Relaxed crystal structures

Ni7Zn4Te2 (P4mm), relaxed in r2SCAN:
{"group": "P4mm", "cell": {"a": 3.797, "c": 12.392}, "sites": [["Ni", "2c", 0.5, 0, 0], ["Ni", "2c", 0.5, 0, 0.2602], ["Ni", "2c", 0.5, 0, 0.7387], ["Zn", "1a", 0, 0, 0.127], ["Zn", "1b", 0.5, 0.5, 0.131], ["Zn", "1a", 0, 0, 0.8689], ["Zn", "1b", 0.5, 0.5, 0.8731], ["Te", "1a", 0, 0, 0.3998], ["Ni", "1b", 0.5, 0.5, 0.406], ["Te", "1b", 0.5, 0.5, 0.6091]]}

RbNi9CuZn8Te2 (I-4m2), relaxed in r2SCAN:
{"group": "I-4m2", "cell": {"a": 3.899, "c": 40.795}, "sites": [["Rb", "2a", 0, 0, 0], ["Te", "4e", 0, 0, 0.4409], ["Ni", "4f", 0, 0.5, 0.0982], ["Ni", "4f", 0, 0.5, 0.902], ["Zn", "4e", 0, 0, 0.1355], ["Zn", "4e", 0, 0, 0.3635], ["Ni", "4f", 0, 0.5, 0.1734], ["Ni", "4f", 0, 0.5, 0.827], ["Zn", "4e", 0, 0, 0.2111], ["Zn", "4e", 0, 0, 0.2891], ["Ni", "2c", 0, 0.5, 0.25], ["Cu", "2d", 0, 0.5, 0.75]]}

Ni9CuZn8TlTe2 (I-4m2), relaxed in r2SCAN:
{"group": "I-4m2", "cell": {"a": 3.803, "c": 41.782}, "sites": [["Tl", "2a", 0, 0, 0], ["Te", "4e", 0, 0, 0.4446], ["Ni", "4f", 0, 0.5, 0.0948], ["Ni", "4f", 0, 0.5, 0.9053], ["Zn", "4e", 0, 0, 0.1329], ["Zn", "4e", 0, 0, 0.3661], ["Ni", "4f", 0, 0.5, 0.1717], ["Ni", "4f", 0, 0.5, 0.8286], ["Zn", "4e", 0, 0, 0.21], ["Zn", "4e", 0, 0, 0.2901], ["Ni", "2c", 0, 0.5, 0.25], ["Cu", "2d", 0, 0.5, 0.75]]}

Ni10Zn8PbBi2 (I4/mmm), relaxed in r2SCAN:
{"group": "I4/mmm", "cell": {"a": 3.745, "c": 43.211}, "sites": [["Pb", "2a", 0, 0, 0], ["Bi", "4e", 0, 0, 0.4446], ["Ni", "8g", 0, 0.5, 0.0987], ["Zn", "4e", 0, 0, 0.1362], ["Zn", "4e", 0, 0, 0.3632], ["Ni", "8g", 0, 0.5, 0.1742], ["Zn", "4e", 0, 0, 0.2122], ["Zn", "4e", 0, 0, 0.2879], ["Ni", "4d", 0, 0.5, 0.25]]}

Ni8Ir2Zn8PbTe2 (I4/mmm), relaxed in r2SCAN:
{"group": "I4/mmm", "cell": {"a": 4.048, "c": 37.55}, "sites": [["Pb", "2a", 0, 0, 0], ["Te", "4e", 0, 0, 0.4479], ["Ni", "8g", 0, 0.5, 0.0942], ["Zn", "4e", 0, 0, 0.1311], ["Zn", "4e", 0, 0, 0.3672], ["Ni", "8g", 0, 0.5, 0.1695], ["Zn", "4e", 0, 0, 0.2074], ["Zn", "4e", 0, 0, 0.2925], ["Ir", "4d", 0, 0.5, 0.25]]}

Ni10Zn8PbTe2 (I4/mmm), relaxed in r2SCAN:
{"group": "I4/mmm", "cell": {"a": 3.803, "c": 40.91}, "sites": [["Pb", "2a", 0, 0, 0], ["Te", "4e", 0, 0, 0.4476], ["Ni", "8g", 0, 0.5, 0.0934], ["Zn", "4e", 0, 0, 0.1322], ["Zn", "4e", 0, 0, 0.3667], ["Ni", "8g", 0, 0.5, 0.1716], ["Zn", "4e", 0, 0, 0.2109], ["Zn", "4e", 0, 0, 0.2892], ["Ni", "4d", 0, 0.5, 0.25]]}

Ni10CuZn7TlTe2 (I4mm), relaxed in r2SCAN:
{"group": "I4mm", "cell": {"a": 3.834, "c": 40.657}, "sites": [["Tl", "2a", 0, 0, -0.0008], ["Te", "2a", 0, 0, 0.4432], ["Te", "2a", 0, 0, 0.5552], ["Ni", "4b", 0, 0.5, 0.0952], ["Ni", "4b", 0, 0.5, 0.1727], ["Ni", "4b", 0, 0.5, 0.2501], ["Ni", "4b", 0, 0.5, 0.3264], ["Ni", "4b", 0, 0.5, 0.4032], ["Zn", "2a", 0, 0, 0.1336], ["Zn", "2a", 0, 0, 0.3637], ["Zn", "2a", 0, 0, 0.6349], ["Zn", "2a", 0, 0, 0.8647], ["Zn", "2a", 0, 0, 0.2116], ["Zn", "2a", 0, 0, 0.2882], ["Zn", "2a", 0, 0, 0.7118], ["Cu", "2a", 0, 0, 0.788]]}

RbNi12Cu3Zn7Te2 (P4/mmm), relaxed in r2SCAN:
{"group": "P4/mmm", "cell": {"a": 3.882, "c": 23.149}, "sites": [["Rb", "1a", 0, 0, 0], ["Te", "2h", 0.5, 0.5, 0.1049], ["Ni", "4i", 0, 0.5, 0.1724], ["Zn", "2g", 0, 0, 0.2376], ["Cu", "2h", 0.5, 0.5, 0.2396], ["Ni", "4i", 0, 0.5, 0.3036], ["Zn", "2g", 0, 0, 0.3697], ["Zn", "2h", 0.5, 0.5, 0.3687], ["Ni", "4i", 0, 0.5, 0.4346], ["Cu", "1b", 0, 0, 0.5], ["Zn", "1d", 0.5, 0.5, 0.5]]}

Ni12Cu5Zn5InTe2 (P4/mmm), relaxed in r2SCAN:
{"group": "P4/mmm", "cell": {"a": 3.82, "c": 23.007}, "sites": [["In", "1a", 0, 0, 0], ["Te", "2h", 0.5, 0.5, 0.0956], ["Ni", "4i", 0, 0.5, 0.1654], ["Zn", "2g", 0, 0, 0.2329], ["Cu", "2h", 0.5, 0.5, 0.2343], ["Ni", "4i", 0, 0.5, 0.3001], ["Cu", "2g", 0, 0, 0.3668], ["Zn", "2h", 0.5, 0.5, 0.367], ["Ni", "4i", 0, 0.5, 0.4334], ["Zn", "1b", 0, 0, 0.5], ["Cu", "1d", 0.5, 0.5, 0.5]]}

Ni12Cu4Zn6PbBi2 (P4/mmm), relaxed in r2SCAN:
{"group": "P4/mmm", "cell": {"a": 3.667, "c": 25.503}, "sites": [["Pb", "1a", 0, 0, 0], ["Bi", "2h", 0.5, 0.5, 0.0984], ["Ni", "4i", 0, 0.5, 0.1724], ["Zn", "2g", 0, 0, 0.2375], ["Cu", "2h", 0.5, 0.5, 0.2383], ["Ni", "4i", 0, 0.5, 0.303], ["Cu", "2g", 0, 0, 0.3683], ["Zn", "2h", 0.5, 0.5, 0.3684], ["Ni", "4i", 0, 0.5, 0.4341], ["Zn", "1b", 0, 0, 0.5], ["Zn", "1d", 0.5, 0.5, 0.5]]}

RbNi14Cu7Zn5Te2 (P4mm), relaxed in r2SCAN:
{"group": "P4mm", "cell": {"a": 3.95, "c": 25.025}, "sites": [["Rb", "1a", 0, 0, 0.0011], ["Te", "1b", 0.5, 0.5, 0.0964], ["Te", "1b", 0.5, 0.5, 0.9059], ["Ni", "2c", 0.5, 0, 0.1574], ["Ni", "2c", 0.5, 0, 0.2736], ["Ni", "2c", 0.5, 0, 0.3877], ["Ni", "2c", 0.5, 0, 0.5], ["Ni", "2c", 0.5, 0, 0.6141], ["Ni", "2c", 0.5, 0, 0.7286], ["Ni", "2c", 0.5, 0, 0.8449], ["Zn", "1a", 0, 0, 0.2156], ["Cu", "1b", 0.5, 0.5, 0.2171], ["Cu", "1a", 0, 0, 0.3312], ["Zn", "1b", 0.5, 0.5, 0.3312], ["Cu", "1a", 0, 0, 0.4433], ["Cu", "1b", 0.5, 0.5, 0.4444], ["Zn", "1a", 0, 0, 0.5569], ["Cu", "1b", 0.5, 0.5, 0.5563], ["Cu", "1a", 0, 0, 0.6714], ["Zn", "1b", 0.5, 0.5, 0.6709], ["Zn", "1a", 0, 0, 0.7867], ["Cu", "1b", 0.5, 0.5, 0.7852]]}

RbNi14Cu7Zn5Te2 (P4mm), relaxed in r2SCAN:
{"group": "P4mm", "cell": {"a": 3.673, "c": 28.82}, "sites": [["Rb", "1a", 0, 0, 0.0014], ["Te", "1b", 0.5, 0.5, 0.0922], ["Te", "1b", 0.5, 0.5, 0.9137], ["Ni", "2c", 0.5, 0, 0.1498], ["Ni", "2c", 0.5, 0, 0.265], ["Ni", "2c", 0.5, 0, 0.3796], ["Ni", "2c", 0.5, 0, 0.4947], ["Ni", "2c", 0.5, 0, 0.6093], ["Cu", "2c", 0.5, 0, 0.729], ["Cu", "2c", 0.5, 0, 0.8488], ["Zn", "1a", 0, 0, 0.207], ["Ni", "1b", 0.5, 0.5, 0.2078], ["Ni", "1a", 0, 0, 0.3218], ["Zn", "1b", 0.5, 0.5, 0.3221], ["Zn", "1a", 0, 0, 0.4372], ["Ni", "1b", 0.5, 0.5, 0.4374], ["Ni", "1a", 0, 0, 0.5523], ["Zn", "1b", 0.5, 0.5, 0.5524], ["Zn", "1a", 0, 0, 0.6673], ["Cu", "1b", 0.5, 0.5, 0.6683], ["Cu", "1a", 0, 0, 0.7884], ["Cu", "1b", 0.5, 0.5, 0.7888]]}
